Relaxed structures: F-43m SiC(110) on Fd-3m C(111)

4 cells of SiC(110) on 10 of C(111), with [001] along [1-21]; the film is strained by +2.3% and +0.2% in the plane and +0.0% along its normal. The learned potential PET-MAD placed the film on the substrate, for up to three pairs of terminations. DFT then relaxed up to 6 Å on each side of the interface, with the rest of the substrate held and the rest of the film rigid, and the same atoms of each slab alone.

The interface (188 C, 10 H and 48 Si atoms), relaxed in r2SCAN+rVV10:
246
Lattice="0 4.3586 0 -12.5823 0 0 0 0 46.08" pbc="T T F"
H -11.322 0.726 6.867
H -8.806 0.726 6.867
H -6.29 0.726 6.867
H -3.773 0.726 6.867
H -1.257 0.726 6.867
H -12.581 2.905 6.867
H -10.064 2.905 6.867
H -7.548 2.905 6.867
H -5.031 2.905 6.867
H -2.515 2.905 6.867
C -11.324 0.726 7.967
C -8.807 0.726 7.967
C -6.291 0.726 7.967
C -3.774 0.726 7.967
C -1.258 0.726 7.967
C -10.065 2.905 7.967
C -7.549 2.905 7.967
C -5.032 2.905 7.967
C -2.516 2.905 7.967
C 0 2.905 7.967
C -10.065 1.452 8.451
C -7.549 1.452 8.451
C -5.032 1.452 8.451
C -2.516 1.452 8.451
C 0.001 1.452 8.451
C -11.323 3.631 8.451
C -8.807 3.631 8.451
C -6.29 3.631 8.451
C -3.774 3.631 8.451
C -1.258 3.631 8.451
C -10.066 1.452 9.993
C -7.549 1.452 9.993
C -5.033 1.452 9.993
C -2.516 1.452 9.993
C 0 1.452 9.993
C -11.324 3.632 9.993
C -8.807 3.632 9.993
C -6.291 3.632 9.993
C -3.775 3.632 9.993
C -1.258 3.632 9.993
C -10.066 0 10.506
C -7.549 0 10.506
C -5.033 0 10.506
C -2.516 0 10.506
C 0 0 10.506
C -11.324 2.179 10.506
C -8.807 2.179 10.506
C -6.291 2.179 10.506
C -3.774 2.179 10.506
C -1.258 2.179 10.506
C -10.066 0 12.043
C -7.549 0 12.043
C -5.033 0 12.043
C -2.517 0 12.043
C 0 0 12.043
C -11.324 2.179 12.043
C -8.808 2.179 12.043
C -6.291 2.179 12.043
C -3.775 2.179 12.043
C -1.258 2.179 12.043
C -11.324 0.726 12.557
C -8.808 0.726 12.557
C -6.291 0.726 12.557
C -3.775 0.726 12.557
C -1.258 0.726 12.557
C -10.066 2.906 12.557
C -7.549 2.906 12.557
C -5.033 2.906 12.557
C -2.517 2.906 12.557
C 0 2.906 12.557
C -11.324 0.726 14.098
C -8.808 0.726 14.098
C -6.291 0.726 14.098
C -3.775 0.726 14.098
C -1.258 0.726 14.098
C -10.066 2.906 14.098
C -7.549 2.906 14.098
C -5.033 2.906 14.098
C -2.517 2.906 14.098
C 0 2.906 14.098
C -10.066 1.453 14.611
C -7.549 1.453 14.611
C -5.033 1.453 14.611
C -2.517 1.453 14.611
C 0 1.453 14.611
C -11.324 3.632 14.611
C -8.808 3.632 14.611
C -6.291 3.632 14.611
C -3.775 3.632 14.611
C -1.258 3.632 14.611
C -10.066 1.453 16.152
C -7.549 1.453 16.152
C -5.033 1.453 16.152
C -2.517 1.453 16.152
C 0 1.453 16.152
C -11.324 3.632 16.152
C -8.808 3.632 16.152
C -6.291 3.632 16.152
C -3.775 3.632 16.152
C -1.258 3.632 16.152
C -10.066 0 16.666
C -7.549 0 16.666
C -5.033 0 16.666
C -2.517 0 16.666
C 0 0 16.666
C -11.324 2.179 16.666
C -8.808 2.179 16.666
C -6.291 2.179 16.666
C -3.775 2.179 16.666
C -1.258 2.179 16.666
C -8.808 2.178 18.216
C -6.293 2.18 18.18
C -3.777 2.178 18.199
C -1.262 2.182 18.244
C -10.06 4.356 18.224
C -7.549 4.35 18.186
C -5.027 4.351 18.172
C -2.515 4.35 18.207
C -0.002 4.354 18.235
C -11.321 2.181 18.253
C -6.277 0.719 18.634
C -11.319 0.72 18.746
C -8.795 0.721 18.718
C -3.773 0.72 18.678
C -1.267 0.721 18.738
C -7.549 2.904 18.707
C -5.042 2.899 18.682
C -10.053 2.912 18.77
C -2.535 2.909 18.755
C -0.005 2.91 18.785
C -6.263 0.736 20.144
C -8.752 0.729 20.246
C -3.822 0.728 20.191
C -5.08 2.908 20.245
C -11.307 0.725 20.287
C -1.296 0.725 20.275
C -7.513 2.91 20.264
C -10.026 2.904 20.385
C -2.583 2.9 20.352
C -0.018 2.905 20.404
C -5.056 1.449 20.606
C -7.483 1.462 20.717
C -6.298 3.67 20.671
C -10.012 1.433 20.81
C -2.583 1.437 20.774
C -0.017 1.432 20.822
C -8.712 3.642 20.839
C -3.9 3.652 20.791
C -11.299 3.643 20.89
C -1.337 3.646 20.882
Si -6.784 0.602 22.251
C -4.301 3.962 22.272
C -8.37 3.927 22.399
C -1.494 3.948 22.448
Si -2.941 0.787 22.522
C -11.228 3.94 22.461
Si -9.779 0.732 22.573
Si -0.065 0.743 22.595
C -6.44 1.751 23.779
Si -4.78 2.844 23.768
Si -8.083 2.831 23.863
C -9.637 1.799 24.041
C -3.18 1.835 23.988
Si -11.164 2.876 23.985
Si -1.624 2.89 23.97
C -0.107 1.808 24.071
Si -6.416 0.682 25.384
C -7.992 3.955 25.417
C -4.841 3.952 25.365
Si -9.571 0.675 25.511
Si -3.262 0.687 25.47
Si -0.117 0.69 25.547
C -11.141 3.974 25.511
C -1.684 3.986 25.495
C -9.55 1.786 27.026
C -6.411 1.77 26.963
C -3.28 1.781 27.006
C -0.125 1.797 27.045
Si -11.129 2.859 27.023
Si -7.976 2.866 26.981
Si -4.849 2.869 26.961
Si -1.704 2.864 27.014
Si -9.56 0.684 28.54
Si -6.415 0.684 28.54
Si -3.269 0.684 28.54
Si -0.123 0.684 28.54
C -11.133 3.962 28.54
C -7.987 3.962 28.54
C -4.842 3.962 28.54
C -1.696 3.962 28.54
C -9.56 1.782 30.078
C -6.414 1.782 30.078
C -3.269 1.782 30.078
C -0.123 1.782 30.078
Si -11.133 2.863 30.078
Si -7.987 2.863 30.078
Si -4.842 2.863 30.078
Si -1.696 2.863 30.078
Si -9.56 0.684 31.616
Si -6.415 0.684 31.616
Si -3.269 0.684 31.616
Si -0.123 0.684 31.616
C -11.133 3.962 31.616
C -7.987 3.962 31.616
C -4.842 3.962 31.616
C -1.696 3.962 31.616
C -9.56 1.782 33.153
C -6.414 1.782 33.153
C -3.269 1.782 33.153
C -0.123 1.782 33.153
Si -11.133 2.863 33.153
Si -7.987 2.863 33.153
Si -4.842 2.863 33.153
Si -1.696 2.863 33.153
Si -9.561 0.687 34.689
Si -6.415 0.687 34.689
Si -3.27 0.687 34.689
Si -0.124 0.687 34.689
C -11.134 3.967 34.686
C -7.989 3.967 34.686
C -4.843 3.967 34.686
C -1.697 3.967 34.686
C -9.562 1.779 36.227
C -6.416 1.779 36.227
C -3.271 1.779 36.227
C -0.125 1.779 36.227
Si -11.135 2.862 36.202
Si -7.989 2.862 36.202
Si -4.843 2.862 36.202
Si -1.698 2.862 36.202
Si -9.562 0.688 37.807
Si -6.416 0.688 37.807
Si -3.271 0.688 37.807
Si -0.125 0.688 37.807
C -11.134 3.994 37.777
C -7.989 3.994 37.777
C -4.843 3.994 37.777
C -1.697 3.994 37.777
Si -11.136 2.64 39.038
Si -7.99 2.64 39.038
Si -4.845 2.64 39.038
Si -1.699 2.64 39.038
C -9.562 1.842 39.257
C -6.417 1.842 39.257
C -3.271 1.842 39.257
C -0.126 1.842 39.257

The strained slab of F-43m SiC(110) alone (48 C and 48 Si atoms), relaxed in r2SCAN+rVV10:
96
Lattice="0 4.3586 0 -12.5823 0 0 0 0 30.24" pbc="T T F"
C -11.042 4.006 6.691
C -7.896 4.006 6.69
C -4.75 4.006 6.691
C -1.605 4.006 6.69
Si -9.469 0.47 6.905
Si -6.323 0.47 6.905
Si -3.178 0.47 6.905
Si -0.032 0.47 6.905
Si -11.041 2.861 8.147
Si -7.896 2.86 8.146
Si -4.75 2.861 8.146
Si -1.605 2.861 8.146
C -9.469 1.806 8.182
C -6.323 1.806 8.181
C -3.177 1.806 8.182
C -0.032 1.807 8.181
Si -9.469 0.67 9.75
Si -6.324 0.67 9.75
Si -3.178 0.67 9.75
Si -0.032 0.671 9.75
C -11.041 3.946 9.737
C -7.896 3.945 9.736
C -4.75 3.946 9.736
C -1.605 3.946 9.736
C -9.468 1.779 11.275
C -6.323 1.779 11.275
C -3.177 1.779 11.275
C -0.032 1.779 11.275
Si -11.041 2.861 11.272
Si -7.895 2.861 11.271
Si -4.75 2.861 11.272
Si -1.604 2.861 11.272
Si -9.468 0.677 12.813
Si -6.323 0.677 12.813
Si -3.177 0.677 12.813
Si -0.032 0.677 12.813
C -11.041 3.954 12.813
C -7.895 3.954 12.813
C -4.75 3.954 12.813
C -1.604 3.954 12.813
C -9.468 1.775 14.351
C -6.322 1.775 14.351
C -3.177 1.775 14.351
C -0.031 1.775 14.351
Si -11.041 2.856 14.351
Si -7.895 2.856 14.351
Si -4.75 2.856 14.351
Si -1.604 2.856 14.351
Si -9.468 0.677 15.889
Si -6.323 0.677 15.889
Si -3.177 0.677 15.889
Si -0.032 0.677 15.889
C -11.041 3.954 15.889
C -7.895 3.954 15.889
C -4.75 3.954 15.889
C -1.604 3.954 15.889
C -9.468 1.775 17.426
C -6.322 1.775 17.426
C -3.177 1.775 17.426
C -0.031 1.775 17.426
Si -11.041 2.856 17.426
Si -7.895 2.856 17.426
Si -4.75 2.856 17.426
Si -1.604 2.856 17.426
Si -9.469 0.68 18.962
Si -6.324 0.68 18.962
Si -3.178 0.68 18.962
Si -0.032 0.68 18.962
C -11.042 3.96 18.959
C -7.897 3.96 18.959
C -4.751 3.96 18.959
C -1.605 3.96 18.959
C -9.47 1.772 20.5
C -6.324 1.772 20.5
C -3.179 1.772 20.5
C -0.033 1.772 20.5
Si -11.043 2.855 20.475
Si -7.897 2.855 20.475
Si -4.752 2.855 20.475
Si -1.606 2.855 20.475
Si -9.47 0.681 22.08
Si -6.324 0.681 22.08
Si -3.179 0.681 22.08
Si -0.033 0.681 22.08
C -11.042 3.987 22.05
C -7.897 3.987 22.05
C -4.751 3.987 22.05
C -1.605 3.987 22.05
Si -11.044 2.633 23.311
Si -7.898 2.633 23.311
Si -4.753 2.633 23.311
Si -1.607 2.633 23.311
C -9.47 1.835 23.53
C -6.325 1.835 23.53
C -3.179 1.835 23.53
C -0.034 1.835 23.53
